Relaxed structures: Ru(0001) on Mg-ended KMgF3(001) (cubic perovskite structure)

The metal film is strained to fit the substrate, and the learned potential PET-MAD placed it. DFT then relaxed the substrate's upper half and the film's two nearest planes, with the rest of the film rigid.

The substrate's slab alone (45 F, 15 K and 15 Mg atoms), relaxed in r2SCAN+rVV10:
75
Lattice="3.9621 3.9621 0 -11.8864 7.9243 0 0 0 30.0504" pbc="T T F"
F -1.981 1.981 5.5
F 1.981 1.981 5.5
F -5.943 5.943 5.5
F -1.981 5.943 5.5
F -5.943 9.905 5.5
K 0 0 5.567
K -3.962 3.962 5.567
K 0.001 3.962 5.567
K -7.924 7.924 5.567
K -3.962 7.924 5.567
Mg -1.981 1.981 7.466
F 0 1.981 7.494
Mg 1.981 1.981 7.466
F -5.943 3.962 7.494
F -1.981 3.962 7.494
F 1.981 3.962 7.494
F -7.924 5.943 7.494
Mg -5.943 5.943 7.466
F -3.962 5.943 7.494
Mg -1.981 5.943 7.466
F 0 5.943 7.494
F -9.905 7.924 7.494
F -5.943 7.924 7.494
F -7.924 9.905 7.494
Mg -5.943 9.905 7.466
K 0 0 9.465
F -1.981 1.981 9.465
F 1.981 1.981 9.465
K -3.962 3.962 9.465
K 0 3.962 9.465
F -5.943 5.943 9.465
F -1.981 5.943 9.465
K -7.924 7.924 9.465
K -3.962 7.924 9.465
F -5.943 9.905 9.465
Mg -1.981 1.981 11.44
Mg 1.981 1.981 11.44
Mg -5.943 5.943 11.44
Mg -1.981 5.943 11.44
Mg -5.943 9.905 11.44
F 0 1.981 11.457
F -5.943 3.962 11.457
F -1.981 3.962 11.457
F 1.981 3.962 11.457
F -7.924 5.943 11.457
F -3.962 5.943 11.457
F 0 5.943 11.457
F -9.905 7.924 11.457
F -5.943 7.924 11.457
F -7.924 9.905 11.457
F -1.981 1.981 13.423
F 1.981 1.981 13.423
F -5.943 5.943 13.423
F -1.981 5.943 13.423
F -5.943 9.905 13.423
K 0 0 13.481
K -3.962 3.962 13.481
K 0 3.962 13.481
K -7.924 7.924 13.481
K -3.962 7.924 13.481
Mg -1.981 1.981 15.359
Mg 1.981 1.981 15.359
Mg -5.943 5.943 15.359
Mg -1.981 5.943 15.359
Mg -5.943 9.905 15.359
F 0 1.981 15.472
F -5.943 3.962 15.472
F -1.981 3.962 15.472
F 1.981 3.962 15.472
F -7.924 5.943 15.472
F -3.962 5.943 15.472
F 0 5.943 15.472
F -9.906 7.924 15.472
F -5.943 7.924 15.472
F -7.924 9.905 15.472

The strained film alone (48 Ru atoms), relaxed in r2SCAN+rVV10:
48
Lattice="3.9621 3.9621 0 -11.8864 7.9243 0 0 0 30.0504" pbc="T T F"
Ru -1.561 1.579 17.881
Ru 0.42 3.56 17.881
Ru -2.221 4.22 17.881
Ru -4.863 4.88 17.881
Ru -7.504 5.541 17.881
Ru -0.24 6.201 17.881
Ru -2.882 6.862 17.881
Ru -5.523 7.522 17.881
Ru -8.164 8.182 17.881
Ru -10.806 8.843 17.881
Ru -6.183 10.163 17.881
Ru -8.825 10.824 17.881
Ru -0.446 0.464 19.904
Ru 1.535 2.445 19.904
Ru -1.106 3.105 19.905
Ru -3.748 3.766 19.904
Ru -6.389 4.426 19.904
Ru 0.875 5.086 19.904
Ru -1.767 5.747 19.904
Ru -4.408 6.407 19.905
Ru -7.05 7.067 19.904
Ru -9.691 7.728 19.904
Ru -5.068 9.049 19.904
Ru -7.71 9.709 19.905
Ru -1.564 1.58 22.003
Ru 0.418 3.561 22.003
Ru -2.224 4.221 22.003
Ru -4.865 4.882 22.003
Ru -7.507 5.542 22.003
Ru -0.243 6.202 22.003
Ru -2.884 6.863 22.003
Ru -5.526 7.523 22.003
Ru -8.167 8.183 22.003
Ru -10.809 8.844 22.003
Ru -6.186 10.165 22.003
Ru -8.827 10.825 22.003
Ru -0.463 0.479 24.131
Ru 1.518 2.46 24.131
Ru -1.123 3.121 24.131
Ru -3.765 3.781 24.131
Ru -6.406 4.441 24.131
Ru 0.858 5.102 24.131
Ru -1.784 5.762 24.131
Ru -4.425 6.422 24.131
Ru -7.067 7.083 24.131
Ru -9.708 7.743 24.131
Ru -5.086 9.064 24.131
Ru -7.727 9.724 24.131
